Relaxed surfaces of MnGeF6 (Fm-3m)

Miller indices refer to the conventional cell with roughly a = 7.9 Å. A slab's termination, or an adsorbate's site, needn't be the most stable one. Unless it was free, the lattice is the bulk crystal's, which may come from another functional.

A (100) slab (24 F, 4 Ge and 4 Mn atoms), relaxed in r2SCAN+U with the first 14 atoms held:
32
Lattice="5.5173 0 0 0 5.5173 0 0 0 29.5797" pbc="T T F"
Ge 0 0 12.839
F 1.271 1.271 12.839
F 4.246 1.271 12.839
Mn 2.759 2.759 12.839
F 1.271 4.246 12.839
F 4.246 4.246 12.839
F 0 0 14.637
F 2.759 2.759 14.943
Mn 0 0 16.74
F 1.487 1.487 16.74
F 4.03 1.487 16.74
Ge 2.759 2.759 16.74
F 1.487 4.03 16.74
F 4.03 4.03 16.74
F 2.759 2.759 7.146
F 1.465 1.465 8.93
F 4.052 1.465 8.93
Ge 2.759 2.759 8.868
F 1.465 4.052 8.93
F 4.052 4.052 8.93
Mn 0 0 9.008
F 2.759 2.759 10.685
F 0 0 11.054
F 2.759 2.759 18.526
F 0 0 18.896
Mn 2.759 2.759 20.571
Ge 0 0 20.713
F 1.294 1.294 20.651
F 4.224 1.294 20.651
F 1.294 4.224 20.651
F 4.224 4.224 20.651
F 0 0 22.435
